Relaxed crystal structures

MnCO3 (P2/c), relaxed in r2SCAN+U:
{"group": "P2/c", "cell": {"a": 3.81, "b": 4.796, "c": 6.105, "beta": 106.09}, "sites": [["Mn", "2e", 0, 0.1864, 0.25], ["C", "2f", 0.5, 0.6859, 0.25], ["O", "2f", 0.5, 0.4174, 0.25], ["O", "4g", 0.2365, 0.1789, 0.6158]]}

BaNd2MnO5 (I4/mcm), relaxed in r2SCAN+U:
{"group": "I4/mcm", "cell": {"a": 6.792, "c": 11.789}, "sites": [["Ba", "4a", 0, 0, 0.25], ["Nd", "8h", 0.1727, 0.6727, 0], ["Mn", "4b", 0, 0.5, 0.25], ["O", "4c", 0, 0, 0], ["O", "16l", 0.3539, 0.8539, 0.1291]]}

Ba2Pb2Mn3O10 (Cmce), relaxed in r2SCAN+U:
{"group": "Cmce", "cell": {"a": 5.564, "b": 13.102, "c": 12.878}, "sites": [["Ba", "8f", 0, 0.2367, 0.8845], ["Pb", "8f", 0, 0.4772, 0.1453], ["Mn", "4a", 0, 0, 0], ["Mn", "8f", 0, 0.1229, 0.1515], ["O", "8e", 0.25, 0.1061, 0.25], ["O", "8f", 0, 0.2594, 0.1525], ["O", "8f", 0, 0.9656, 0.1427], ["O", "16g", 0.2261, 0.1018, 0.0407]]}

Bi2Mn2O7 (I-42d), relaxed in r2SCAN+U:
{"group": "I-42d", "cell": {"a": 7.224, "c": 10.138}, "sites": [["Bi", "8d", 0.0438, 0.25, 0.125], ["Mn", "8d", 0.5002, 0.25, 0.125], ["O", "4a", 0, 0, 0], ["O", "8c", 0, 0, 0.3035], ["O", "16e", 0.195, 0.1909, 0.5031]]}

Bi3Mn4InO14 (R32), relaxed in r2SCAN+U:
{"group": "R32", "cell": {"a": 7.122, "c": 17.401}, "sites": [["Bi", "9d", 0.5321, 0, 0], ["Mn", "3a", 0, 0, 0], ["Mn", "9e", 0.5001, 0, 0.5], ["In", "3b", 0, 0, 0.5], ["O", "6c", 0, 0, 0.3852], ["O", "18f", 0.066, 0.5336, 0.857], ["O", "18f", 0.0727, 0.5406, 0.6072]]}

YBi3Mn4O14 (R32), relaxed in r2SCAN+U:
{"group": "R32", "cell": {"a": 7.135, "c": 17.59}, "sites": [["Bi", "9d", 0.5361, 0, 0], ["Mn", "3a", 0, 0, 0], ["Mn", "9e", 0.5004, 0, 0.5], ["Y", "3b", 0, 0, 0.5], ["O", "6c", 0, 0, 0.3792], ["O", "18f", 0.065, 0.5331, 0.8571], ["O", "18f", 0.0746, 0.5421, 0.6066]]}

PbMnO3 (R3m), relaxed in r2SCAN+U:
{"group": "R3m", "cell": {"a": 7.03, "c": 17.428}, "sites": [["Pb", "3a", 0, 0, 0], ["Pb", "9b", 0.1566, 0.8434, 0.8168], ["Mn", "3a", 0, 0, 0.4684], ["Mn", "9b", 0.1678, 0.8322, 0.3062], ["O", "9b", 0.1296, 0.8704, 0.4112], ["O", "9b", 0.131, 0.869, 0.6612], ["O", "9b", 0.1998, 0.8002, 0.9504], ["O", "9b", 0.2006, 0.7994, 0.1977]]}

Ba6HgMn4O15 (R32), relaxed in r2SCAN+U:
{"group": "R32", "cell": {"a": 10.011, "c": 13.208}, "sites": [["Ba", "9d", 0.334, 0, 0], ["Ba", "9e", 0.6477, 0, 0.5], ["Hg", "3b", 0, 0, 0.5], ["Mn", "6c", 0, 0, 0.0932], ["Mn", "6c", 0, 0, 0.285], ["O", "9d", 0.8543, 0, 0], ["O", "18f", 0.1522, 0.0064, 0.8182], ["O", "18f", 0.8424, 0.9946, 0.6387]]}

Ba3PbMn3O10 (Cmc21), relaxed in r2SCAN:
{"group": "Cmc2_1", "cell": {"a": 5.633, "b": 13.138, "c": 12.751}, "sites": [["Ba", "4a", 0, 0.9924, 0.886], ["Ba", "4a", 0, 0.5114, 0.1104], ["Ba", "4a", 0, 0.2882, 0.857], ["Pb", "4a", 0, 0.2301, 0.1457], ["Mn", "4a", 0, 0.7468, -0.0027], ["Mn", "4a", 0, 0.8728, 0.1479], ["Mn", "4a", 0, 0.6259, 0.8448], ["O", "8b", 0.255, 0.8626, 0.2434], ["O", "4a", 0, 0.008, 0.1427], ["O", "4a", 0, 0.4891, 0.8469], ["O", "4a", 0, 0.7151, 0.1409], ["O", "4a", 0, 0.7823, 0.8521], ["O", "8b", 0.224, 0.8495, 0.035], ["O", "8b", 0.2194, 0.6451, 0.9573]]}

Ba2SrPbMn3O10 (Cmc21), relaxed in r2SCAN:
{"group": "Cmc2_1", "cell": {"a": 5.572, "b": 12.963, "c": 12.647}, "sites": [["Ba", "4a", 0, 0.9892, 0.886], ["Ba", "4a", 0, 0.5105, 0.1122], ["Sr", "4a", 0, 0.2822, 0.8599], ["Pb", "4a", 0, 0.2235, 0.1464], ["Mn", "4a", 0, 0.7466, 0.999], ["Mn", "4a", 0, 0.8725, 0.1501], ["Mn", "4a", 0, 0.6236, 0.8462], ["O", "8b", 0.2511, 0.8624, 0.2472], ["O", "4a", 0, 0.01, 0.1444], ["O", "4a", 0, 0.4835, 0.8474], ["O", "4a", 0, 0.7146, 0.1458], ["O", "4a", 0, 0.7819, 0.8531], ["O", "8b", 0.2276, 0.8487, 0.0355], ["O", "8b", 0.2242, 0.645, 0.959]]}

Ba7PbMn6O20 (Cm), relaxed in r2SCAN+U:
{"group": "Cm", "cell": {"a": 13.14, "b": 5.669, "c": 12.799, "beta": 89.96}, "sites": [["Ba", "2a", 0.992, 0, 0.886], ["Ba", "2a", 0.0057, 0, 0.3827], ["Ba", "2a", 0.5095, 0, 0.1077], ["Ba", "2a", 0.492, 0, 0.6084], ["Ba", "2a", 0.2848, 0, 0.8569], ["Ba", "2a", 0.7083, 0, 0.3528], ["Ba", "2a", 0.7866, 0, 0.6371], ["Pb", "2a", 0.2291, 0, 0.1452], ["Mn", "2a", 0.7446, 0, 0.9957], ["Mn", "2a", 0.2477, 0, 0.4957], ["Mn", "2a", 0.8711, 0, 0.1466], ["Mn", "2a", 0.1238, 0, 0.6479], ["Mn", "2a", 0.6231, 0, 0.8418], ["Mn", "2a", 0.3718, 0, 0.3446], ["O", "4b", 0.8588, 0.2566, 0.2426], ["O", "4b", 0.1308, 0.2494, 0.7444], ["O", "2a", 0.0067, 0, 0.1433], ["O", "2a", 0.9862, 0, 0.6412], ["O", "2a", 0.4851, 0, 0.8466], ["O", "2a", 0.5088, 0, 0.3466], ["O", "2a", 0.7131, 0, 0.1397], ["O", "2a", 0.281, 0, 0.6394], ["O", "2a", 0.7802, 0, 0.8515], ["O", "2a", 0.2149, 0, 0.3507], ["O", "4b", 0.8479, 0.2231, 0.0346], ["O", "4b", 0.1453, 0.22, 0.5325], ["O", "4b", 0.6432, 0.2177, 0.9559], ["O", "4b", 0.3511, 0.2207, 0.4569]]}

Ba7PbMn6O20 (Cm), relaxed in r2SCAN:
{"group": "Cm", "cell": {"a": 13.133, "b": 5.661, "c": 12.74, "beta": 89.96}, "sites": [["Ba", "2a", 0.992, 0, 0.886], ["Ba", "2a", 0.0051, 0, 0.3811], ["Ba", "2a", 0.5089, 0, 0.1067], ["Ba", "2a", 0.492, 0, 0.6062], ["Ba", "2a", 0.285, 0, 0.8559], ["Ba", "2a", 0.708, 0, 0.3522], ["Ba", "2a", 0.7867, 0, 0.6357], ["Pb", "2a", 0.2281, 0, 0.1431], ["Mn", "2a", 0.7445, 0, 0.9946], ["Mn", "2a", 0.2476, 0, 0.4946], ["Mn", "2a", 0.8702, 0, 0.1458], ["Mn", "2a", 0.1239, 0, 0.6469], ["Mn", "2a", 0.6233, 0, 0.8408], ["Mn", "2a", 0.3708, 0, 0.3432], ["O", "4b", 0.8601, 0.2555, 0.2419], ["O", "4b", 0.1308, 0.2495, 0.7434], ["O", "2a", 0.0056, 0, 0.1412], ["O", "2a", 0.987, 0, 0.6399], ["O", "2a", 0.486, 0, 0.8461], ["O", "2a", 0.5076, 0, 0.3463], ["O", "2a", 0.7129, 0, 0.1392], ["O", "2a", 0.2811, 0, 0.6384], ["O", "2a", 0.7804, 0, 0.8503], ["O", "2a", 0.2147, 0, 0.3488], ["O", "4b", 0.8475, 0.2233, 0.0334], ["O", "4b", 0.1454, 0.2201, 0.5311], ["O", "4b", 0.6434, 0.218, 0.9553], ["O", "4b", 0.3507, 0.2205, 0.456]]}
